La2Dy2Ge2O (I4/mmm)

This crystal was built from La2Y2Ge2O (I4/mmm; itself a constructed crystal) by replacing Y by Dy.

Method
PBEsol: plane-wave DFT (our DFT code), gave the structure
HSE06: hybrid DFT (our DFT code), relaxed for itself
SevenNet-0: machine-learned potential, relaxed for itself

Computing times, on virtual CPUs of a shared AMD EPYC server
Method | k-points | One run
PBEsol (our DFT code) | 8×8×8 | 58 s on 4 CPUs
r2SCAN (our DFT code) | 8×8×8 | 1.7 min on 4 CPUs
HSE06 (our DFT code) | 7×7×7 | 28 min on 16 CPUs
SevenNet-0 | n/a | under 1 s on 1 CPU
One run is the wall time to compute the 7-atom cell from scratch, at fixed geometry with those k-points, plus any analysis of its bands, orbitals and charges, which differs between methods.

PBEsol: Without U the 4f levels lie too near the Fermi level. HSE06: An open 4f shell can settle in one of several states, which need not be the lowest. HSE06 tends to make a metal's bands too wide and its moments too large, so a GGA is often nearer to measurement. The density of states is a broadened average over interpolated bands, and can be 20% or more from the value at the Fermi level itself. The spins were started parallel, and another order may lie lower.

Structure
The crystal is tetragonal (I4/mmm). Its primitive cell in POSCAR format:
La2Dy2Ge2O
1.0
0 -4.5368 0
-4.5368 0 0
2.2684 -2.2684 -8.0587
O Ge Dy La
1 2 2 2
Direct
0 0 0
0.3688 0.6312 0.2624
0.6312 0.3688 0.7376
0.5 0 0
0 0.5 0
0.1742 0.8258 0.6516
0.8258 0.1742 0.3484

Properties
Formation energy (eV/atom): PBEsol gives −1.468, SevenNet-0 gives −1.485
Spin moment per atom (μB): PBEsol gives 1.23, HSE06 gives 1.25
Volume per atom (Å³): PBEsol gives 23.70, HSE06 gives 24.53, SevenNet-0 gives 24.60
Bulk modulus (GPa): SevenNet-0 gives 77
Density of states at E_F (states/eV per atom): PBEsol gives 2.17, HSE06 gives 0.42

It has no band gap in PBEsol, and the states at the Fermi level are mainly Dy f. It has none in HSE06 either. mBEEF in the program VASP has no result, as it failed a test of convergence.

Stability
At 0 K, SevenNet-0 finds it unstable, with imaginary vibration at the zone centre (down to 45i cm⁻¹).